Relaxed crystal structures

SrRu2Ge2B (P4/mmm), relaxed in r2SCAN:
{"group": "P4/mmm", "cell": {"a": 4.18, "c": 5.68}, "sites": [["Sr", "1a", 0, 0, 0], ["Ru", "2e", 0, 0.5, 0.5], ["Ge", "2h", 0.5, 0.5, 0.2335], ["B", "1b", 0, 0, 0.5]]}

RuB4 (Pmmn), relaxed in r2SCAN:
{"group": "Pmmn", "origin": 2, "cell": {"a": 2.873, "b": 7.05, "c": 3.988}, "sites": [["Ru", "2a", 0.25, 0.25, -0.0001], ["B", "4e", 0.25, 0.0965, 0.5171], ["B", "4e", 0.25, 0.5458, 0.1892]]}

Ru7B3 (P63mc), relaxed in r2SCAN:
{"group": "P6_3mc", "cell": {"a": 7.46, "c": 4.706}, "sites": [["Ru", "2b", "1/3", "2/3", 0], ["Ru", "6c", 0.1214, 0.8786, 0.1701], ["Ru", "6c", 0.457, 0.543, 0.4976], ["B", "6c", 0.1897, 0.8103, 0.7601]]}

Ru7B3 (P63mc), relaxed in PBEsol:
{"group": "P6_3mc", "cell": {"a": 7.423, "c": 4.687}, "sites": [["Ru", "2b", "1/3", "2/3", 0], ["Ru", "6c", 0.1217, 0.8783, 0.1714], ["Ru", "6c", 0.4568, 0.5432, 0.4929], ["B", "6c", 0.1898, 0.8102, 0.7592]]}

Ru2Ge (Pnma), relaxed in r2SCAN:
{"group": "Pnma", "cell": {"a": 5.35, "b": 4.1, "c": 7.523}, "sites": [["Ru", "4c", 0.0141, 0.25, 0.2158], ["Ru", "4c", 0.1661, 0.25, 0.5639], ["Ge", "4c", 0.1981, 0.25, 0.9015]]}

Ru3Ge7 (Im-3m), relaxed in r2SCAN:
{"group": "Im-3m", "cell": {"a": 8.68}, "sites": [["Ru", "12e", 0.3422, 0, 0], ["Ge", "12d", 0.25, 0, 0.5], ["Ge", "16f", 0.1611, 0.1611, 0.1611]]}

SrRuB (P4/nmm), relaxed in r2SCAN:
{"group": "P4/nmm", "origin": 2, "cell": {"a": 4.041, "c": 8.772}, "sites": [["Sr", "2c", 0.25, 0.25, 0.2797], ["Ru", "2a", 0.75, 0.25, 0], ["B", "2c", 0.25, 0.25, 0.9329]]}

SrRuGe (P4/nmm), relaxed in r2SCAN:
{"group": "P4/nmm", "origin": 2, "cell": {"a": 4.383, "c": 7.242}, "sites": [["Sr", "2c", 0.25, 0.25, 0.31], ["Ru", "2a", 0.75, 0.25, 0], ["Ge", "2c", 0.25, 0.25, 0.8368]]}

SrRu2B2 (I4/mmm), relaxed in r2SCAN:
{"group": "I4/mmm", "cell": {"a": 4.007, "c": 10.438}, "sites": [["Sr", "2a", 0, 0, 0], ["Ru", "4d", 0, 0.5, 0.25], ["B", "4e", 0, 0, 0.3067]]}

Sr3Ru4Ge4 (I-43m), relaxed in r2SCAN:
{"group": "I-43m", "cell": {"a": 7.705}, "sites": [["Sr", "6b", 0, 0.5, 0.5], ["Ru", "8c", 0.1295, 0.1295, 0.1295], ["Ge", "8c", 0.3143, 0.3143, 0.3143]]}

SrRu2Ge2 (I4/mmm), relaxed in r2SCAN:
{"group": "I4/mmm", "cell": {"a": 4.323, "c": 10.31}, "sites": [["Sr", "2a", 0, 0, 0], ["Ru", "4d", 0, 0.5, 0.25], ["Ge", "4e", 0, 0, 0.3576]]}
